Relaxed crystal structures

PbYCuSe3 (Cmcm), relaxed in r2SCAN:
{"group": "Cmcm", "cell": {"a": 4.054, "b": 13.547, "c": 10.615}, "sites": [["Pb", "4c", 0, 0.2425, 0.25], ["Y", "4a", 0, 0, 0], ["Cu", "4c", 0, 0.5301, 0.25], ["Se", "4c", 0, 0.9211, 0.25], ["Se", "8f", 0, 0.3603, 0.5675]]}

YAcPdSe3 (Cmcm), relaxed in r2SCAN:
{"group": "Cmcm", "cell": {"a": 4.166, "b": 13.694, "c": 10.367}, "sites": [["Ac", "4c", 0, 0.2483, 0.25], ["Y", "4a", 0, 0, 0], ["Pd", "4c", 0, 0.5295, 0.25], ["Se", "4c", 0, 0.914, 0.25], ["Se", "8f", 0, 0.3546, 0.5551]]}

YAcPtS3 (Cmcm), relaxed in r2SCAN:
{"group": "Cmcm", "cell": {"a": 4.011, "b": 13.166, "c": 9.993}, "sites": [["Ac", "4c", 0, 0.2514, 0.25], ["Y", "4a", 0, 0, 0], ["Pt", "4c", 0, 0.5314, 0.25], ["S", "4c", 0, 0.917, 0.25], ["S", "8f", 0, 0.3543, 0.5579]]}

YAcPdSe2S (Cmcm), relaxed in r2SCAN:
{"group": "Cmcm", "cell": {"a": 4.138, "b": 13.595, "c": 10.091}, "sites": [["Ac", "4c", 0, 0.2612, 0.25], ["Y", "4a", 0, 0, 0], ["Pd", "4c", 0, 0.52, 0.25], ["S", "4c", 0, 0.9185, 0.25], ["Se", "8f", 0, 0.3533, 0.5575]]}

BaYAgTe3 (Cmcm), relaxed in r2SCAN:
{"group": "Cmcm", "cell": {"a": 4.531, "b": 15.105, "c": 11.501}, "sites": [["Ba", "4c", 0, 0.245, 0.25], ["Y", "4a", 0, 0, 0], ["Ag", "4c", 0, 0.5308, 0.25], ["Te", "4c", 0, 0.9205, 0.25], ["Te", "8f", 0, 0.3622, 0.5519]]}

LaYPdTe2S (Cmcm), relaxed in r2SCAN:
{"group": "Cmcm", "cell": {"a": 4.252, "b": 14.251, "c": 10.237}, "sites": [["La", "4c", 0, 0.2799, 0.25], ["Y", "4a", 0, 0, 0], ["Pd", "4c", 0, 0.5097, 0.25], ["S", "4c", 0, 0.9208, 0.25], ["Te", "8f", 0, 0.349, 0.5655]]}
